Relaxed point defects in CuGaTe2 (I-42d)

Each is one defect in a periodic cell, named by the atoms that it adds and removes. Nearby atoms may have rearranged, and its site needn't be the most stable one. Unless it was free, the lattice is the bulk crystal's, which may come from another functional.

One Te vacancy (Cu16Ga16Te31), relaxed in r2SCAN+rVV10:
63
Lattice="-11.9946 0 0 0 -11.9946 0 17.9918 17.9918 11.9658" pbc="T T T"
Ga -3.039 -8.993 0.018
Ga -8.97 -2.989 0.03
Ga -9.108 -9.479 0.478
Te -7.465 -7.552 1.479
Te -1.453 -7.442 1.452
Te -4.616 -4.498 1.496
Te 1.435 -4.498 1.496
Te -1.453 -1.554 1.54
Te -7.465 -1.444 1.512
Te -4.601 1.499 1.496
Ga 2.886 0.483 2.513
Ga -3.003 -5.954 3.011
Ga 3.024 -6.007 2.961
Cu -6.026 -2.972 2.996
Cu 0.088 -2.963 3.044
Ga -3.039 -0.003 2.973
Cu -5.977 3.052 3.014
Cu -0.323 3.292 3.273
Te 1.609 -1.354 4.294
Te 4.484 1.594 4.429
Te -1.468 -4.391 4.489
Te 4.476 -4.418 4.482
Te -4.509 -1.572 4.491
Te -1.53 1.514 4.513
Te -4.464 4.442 4.517
Te 1.531 4.429 4.5
Cu 2.965 -2.897 5.897
Ga 5.954 0.013 5.943
Ga 0.054 -0.05 5.95
Cu 3.028 2.979 5.988
Cu 8.983 2.962 6.031
Ga -0.001 6.003 5.989
Ga 6.001 6.017 5.98
Cu 8.998 8.999 5.989
Te 1.56 7.562 7.438
Te 7.557 1.434 7.519
Te 1.572 1.491 7.47
Te 4.436 4.506 7.473
Te 10.433 4.49 7.484
Te 7.569 7.505 7.487
Te 4.436 10.495 7.478
Te 10.433 10.495 7.479
Cu 2.986 6.034 8.926
Ga 5.997 2.992 8.969
Ga 11.998 2.978 8.978
Cu 9.026 6.017 8.97
Ga 6.051 9.046 9.007
Ga 11.952 8.982 9.014
Cu 3 11.992 8.968
Cu 8.962 11.893 9.06
Te 13.528 4.554 10.44
Te 4.467 7.482 10.445
Te 7.529 4.567 10.458
Te 10.481 7.401 10.528
Te 13.483 10.568 10.466
Te 4.529 13.387 10.468
Te 10.473 13.414 10.475
Te 7.606 10.35 10.664
Cu 5.675 5.704 11.684
Cu 6.085 11.958 11.913
Ga 14.989 14.95 11.946
Cu 12.015 17.938 11.944
Cu 11.966 11.967 11.962
